Relaxed structures: Im-3m Na(110) on P63/mmc Pt2B(0001)

5 cells of Na(110) on 8 of Pt2B(0001), with [1-10] along [11-20]; the film is strained by −1.2% and −3.2% in the plane and +2.2% along its normal. The learned potential PET-MAD placed the film on the substrate, for up to three pairs of terminations. DFT then relaxed up to 6 Å on each side of the interface, with the rest of the substrate held and the rest of the film rigid, and the same atoms of each slab alone.

The interface (B24Na20Pt48), relaxed in r2SCAN+rVV10:
92
Lattice="-5.8465 0 0 2.9233 -10.1265 0 0 0 38.4" pbc="T T F"
Pt -2.921 -8.443 6.843
Pt 0.002 -8.443 6.843
Pt -1.46 -5.912 6.843
Pt 1.464 -5.912 6.843
Pt -2.921 -3.38 6.843
Pt 0.002 -3.38 6.843
Pt -4.383 -0.848 6.843
Pt -1.46 -0.848 6.843
B -1.457 -9.284 8.185
B 1.467 -9.284 8.185
B -2.918 -6.752 8.185
B 0.005 -6.752 8.185
B -4.38 -4.22 8.185
B -1.457 -4.22 8.185
B -2.918 -1.689 8.185
B 0.005 -1.689 8.185
Pt -2.92 -8.436 9.638
Pt 0.003 -8.436 9.638
Pt -1.458 -5.904 9.638
Pt 1.465 -5.904 9.638
Pt -2.92 -3.373 9.638
Pt 0.003 -3.373 9.638
Pt -4.381 -0.841 9.638
Pt -1.458 -0.841 9.638
Pt -1.462 -9.283 12.012
Pt 1.462 -9.283 12.012
Pt -2.923 -6.751 12.012
Pt 0 -6.751 12.012
Pt -4.385 -4.219 12.012
Pt -1.462 -4.219 12.012
Pt -2.923 -1.688 12.012
Pt 0 -1.688 12.012
B -2.923 -8.439 13.398
B 0 -8.439 13.398
B -1.462 -5.907 13.398
B 1.462 -5.907 13.398
B -2.923 -3.375 13.398
B 0 -3.375 13.398
B -4.385 -0.844 13.398
B -1.462 -0.844 13.398
Pt -1.462 -9.283 14.784
Pt 1.462 -9.283 14.784
Pt -2.923 -6.751 14.784
Pt 0 -6.751 14.784
Pt -4.385 -4.219 14.784
Pt -1.462 -4.219 14.784
Pt -2.923 -1.688 14.784
Pt 0 -1.688 14.784
Pt -2.908 -3.405 17.12
Pt -2.904 -8.459 17.16
Pt 0.017 -8.461 17.152
Pt -1.451 -5.929 17.168
Pt 1.484 -5.932 17.171
Pt 0.017 -3.387 17.195
Pt -4.374 -0.864 17.17
Pt -1.437 -0.864 17.172
B -2.912 -1.714 18.542
B -1.425 -9.301 18.59
B 1.447 -9.303 18.586
B -2.914 -6.811 18.605
B 0.01 -6.73 18.573
B -4.398 -4.241 18.586
B -1.43 -4.238 18.584
B 0.009 -1.704 18.631
Pt 0.013 -8.393 19.944
Pt -2.913 -3.409 19.887
Pt -2.914 -8.554 19.956
Pt -1.475 -5.932 19.965
Pt 1.496 -5.933 19.97
Pt 0.01 -3.398 20.017
Pt -4.344 -0.873 19.967
Pt -1.483 -0.872 19.974
Na -2.912 -7.177 22.442
Na 0.011 -5.329 22.446
Na 0.012 -1.408 22.438
Na 0.014 -9.664 22.467
Na -2.912 -3.33 22.64
Na -2.869 -9.415 25.563
Na 0.055 -7.394 25.576
Na 0.055 -3.342 25.623
Na -2.868 -5.372 25.68
Na -2.867 -1.314 25.692
Na 0.062 -9.415 28.703
Na -2.861 -7.39 28.703
Na 0.062 -5.364 28.703
Na -2.861 -3.339 28.703
Na 0.062 -1.314 28.703
Na -2.855 -9.414 31.657
Na 0.069 -7.389 31.657
Na -2.855 -5.363 31.657
Na 0.069 -3.338 31.657
Na -2.855 -1.313 31.657

The strained slab of Im-3m Na(110) alone (Na20), relaxed in r2SCAN+rVV10:
20
Lattice="-5.8465 0 0 2.9233 -10.1265 0 0 0 22.4" pbc="T T F"
Na 0.226 -1.298 6.747
Na 0.224 -9.406 6.77
Na -2.696 -7.377 6.759
Na 0.227 -5.343 6.767
Na -2.697 -3.324 6.762
Na -2.737 -9.406 9.713
Na 0.187 -7.376 9.723
Na -2.749 -5.365 9.723
Na 0.181 -3.311 9.718
Na -2.745 -1.303 9.719
Na 0.066 -9.402 12.699
Na -2.857 -7.376 12.699
Na 0.066 -5.351 12.699
Na -2.858 -3.326 12.699
Na 0.066 -1.3 12.699
Na -2.851 -9.401 15.653
Na 0.072 -7.375 15.653
Na -2.851 -5.35 15.653
Na 0.072 -3.325 15.653
Na -2.851 -1.3 15.653
